Relaxed structures: Fm-3m ThN(100) on F-43m ZnS(110)

3 cells of ThN(100) on 2 of ZnS(110), with [011] along [1-10]; the film is strained by +4.1% and −1.9% in the plane and −0.6% along its normal. The learned potential PET-MAD placed the film on the substrate, for up to three pairs of terminations. DFT then relaxed up to 6 Å on each side of the interface, with the rest of the substrate held and the rest of the film rigid, and the same atoms of each slab alone.

The interface (15 N, 20 S, 15 Th and 20 Zn atoms), relaxed in r2SCAN+rVV10:
70
Lattice="3.7975 0 0 0 10.7409 0 0 0 43.2" pbc="T T F"
S 3.796 4.121 6.723
S 3.796 9.491 6.723
Zn 1.896 3.067 7.288
Zn 1.896 8.438 7.288
Zn 0.002 5.366 8.663
Zn 0.002 10.737 8.663
S 1.9 1.343 8.764
S 1.9 6.714 8.764
S 0.001 4.047 10.621
S 0.001 9.418 10.621
Zn 1.9 2.696 10.671
Zn 1.9 8.066 10.671
Zn 0 0 12.541
S 1.899 1.343 12.541
Zn 0 5.37 12.541
S 1.899 6.713 12.541
Zn 1.899 2.685 14.44
S 0 4.028 14.44
Zn 1.899 8.056 14.44
S 0 9.398 14.44
Zn 0 0 16.339
S 1.899 1.343 16.339
Zn 0 5.37 16.339
S 1.899 6.713 16.339
Zn 1.899 2.685 18.237
S 0 4.028 18.237
Zn 1.899 8.056 18.237
S 0 9.398 18.237
S 1.9 1.305 20.099
Zn 0.001 5.398 20.111
S 1.9 6.738 20.141
Zn 0.001 10.708 20.19
Zn 1.901 2.74 21.908
S 0.002 4.05 21.98
Zn 1.901 8.064 22.036
S 0.003 9.403 22.157
S 1.903 1.318 23.754
Zn 0.003 5.311 23.972
S 1.902 6.794 23.974
Zn 0.004 10.701 24.148
N 0.004 10.26 26.24
Th 1.903 4.945 26.394
Th 1.903 8.462 26.38
Th 1.904 1.383 26.524
N 0.005 3.002 26.746
N 0.004 6.847 26.746
N 1.903 4.96 28.846
N 1.903 8.541 28.848
N 1.903 1.367 28.981
Th 0.005 3.183 29.107
Th 0.004 6.75 29.087
Th 0.005 10.306 29.07
Th 1.905 1.375 31.592
N 0.006 3.165 31.592
Th 1.905 4.955 31.592
N 0.006 6.745 31.592
Th 1.905 8.535 31.592
N 0.006 10.325 31.592
Th 0.009 3.163 34.078
Th 0.009 6.743 34.078
Th 0.009 10.323 34.078
N 1.909 1.376 34.22
N 1.909 4.957 34.22
N 1.909 8.537 34.22
N 0.016 3.167 36.501
N 0.016 6.747 36.501
N 0.016 10.327 36.501
Th 1.908 1.372 36.576
Th 1.908 4.952 36.576
Th 1.908 8.533 36.576

The strained slab of Fm-3m ThN(100) alone (15 N and 15 Th atoms), relaxed in r2SCAN+rVV10:
30
Lattice="3.7975 0 0 0 10.7409 0 0 0 23.04" pbc="T T F"
Th 1.902 1.428 6.483
N 0.01 3.225 6.509
Th 1.902 5.008 6.483
N 0.01 6.805 6.508
Th 1.903 8.588 6.483
N 0.01 10.386 6.508
N 1.903 1.43 8.824
N 1.903 5.01 8.824
N 1.903 8.59 8.825
Th 0.004 3.22 9.042
Th 0.004 6.8 9.042
Th 0.004 10.38 9.042
Th 1.904 1.43 11.52
N 0.005 3.22 11.52
Th 1.904 5.01 11.52
N 0.005 6.8 11.52
Th 1.904 8.591 11.52
N 0.005 10.381 11.52
Th 0.008 3.218 14.006
Th 0.008 6.798 14.006
Th 0.008 10.379 14.006
N 1.908 1.431 14.149
N 1.908 5.012 14.149
N 1.908 8.592 14.149
N 0.015 3.222 16.429
N 0.015 6.802 16.429
N 0.015 10.383 16.429
Th 1.906 1.427 16.504
Th 1.906 5.008 16.504
Th 1.906 8.588 16.504
